Relaxed surfaces of CdMg4Te5 (I-4)

Miller indices refer to the conventional cell with roughly a = 10.2 Å, c = 6.5 Å. A slab's termination, or an adsorbate's site, needn't be the most stable one. Unless it was free, the lattice is the bulk crystal's, which may come from another functional.

A (120) slab (4 Cd, 16 Mg and 20 Te atoms), relaxed in r2SCAN+rVV10:
40
Lattice="6.4545 0 0 0 22.8198 0 0 0 21.2834" pbc="T T F"
Te 4.8 -0.002 6.963
Te 4.817 4.561 7.015
Te 4.808 9.137 7.017
Te 4.838 13.67 6.993
Te 4.847 18.277 6.998
Mg 3.548 2.279 7.785
Mg 3.553 6.847 7.792
Mg 3.537 11.413 7.806
Cd 3.571 15.974 7.843
Mg 3.548 20.54 7.793
Cd 6.274 -0.001 9.335
Mg 6.299 4.559 9.333
Mg 6.299 9.139 9.329
Mg 6.303 13.688 9.327
Mg 6.303 18.258 9.334
Te 1.486 2.3 9.601
Te 1.443 6.85 9.552
Te 1.466 11.413 9.611
Te 1.444 15.972 9.639
Te 1.487 20.518 9.605
Te 4.671 13.693 11.644
Te 4.714 4.546 11.682
Te 4.714 9.148 11.679
Te 4.693 18.253 11.672
Te 4.67 22.816 11.731
Cd 3.047 6.847 11.949
Mg 3.076 11.408 11.949
Mg 3.072 2.287 11.951
Mg 3.076 15.977 11.956
Mg 3.072 20.526 11.954
Cd 0.344 13.691 13.44
Mg 0.325 -0.001 13.491
Mg 0.321 4.567 13.499
Mg 0.321 9.126 13.491
Mg 0.31 18.252 13.477
Te 1.59 2.285 14.268
Te 1.573 6.848 14.321
Te 1.62 11.389 14.286
Te 1.611 15.996 14.29
Te 1.58 20.529 14.266

A (120) slab with CO added as an adsorbate (1 C, 4 Cd, 16 Mg, 1 O and 20 Te atoms), relaxed in r2SCAN+rVV10 with the first 20 atoms held:
42
Lattice="6.4545 0 0 0 22.8198 0 0 0 21.2834" pbc="T T F"
Te 4.8 -0.002 5.713
Te 4.838 13.67 5.743
Te 4.847 18.277 5.748
Te 4.817 4.561 5.765
Te 4.808 9.137 5.767
Mg 3.548 2.279 6.535
Mg 3.553 6.847 6.542
Mg 3.548 20.54 6.543
Mg 3.537 11.413 6.556
Cd 3.571 15.974 6.593
Cd 6.274 -0.001 8.085
Mg 6.299 4.559 8.083
Mg 6.299 9.139 8.079
Mg 6.303 13.688 8.077
Mg 6.303 18.258 8.084
Te 1.443 6.85 8.302
Te 1.486 2.3 8.351
Te 1.466 11.413 8.361
Te 1.444 15.972 8.389
Te 1.487 20.518 8.355
Te 4.725 4.539 10.426
Te 4.715 9.13 10.435
Te 4.671 13.691 10.393
Te 4.694 18.256 10.423
Te 4.669 0.012 10.489
Mg 3.057 2.309 10.699
Cd 3.039 6.815 10.692
Mg 3.085 11.396 10.694
Mg 3.079 15.979 10.703
Mg 3.078 20.535 10.702
Mg 0.331 -0.002 12.244
Mg 0.333 9.12 12.238
Cd 0.349 13.687 12.181
Mg 0.313 18.251 12.226
Mg 0.172 4.56 12.435
Te 1.594 2.282 13.03
Te 1.626 11.386 13.031
Te 1.612 15.992 13.036
Te 1.585 20.527 13.015
Te 1.581 6.841 13.074
C 5.149 4.548 14.225
O 4.482 4.541 15.128
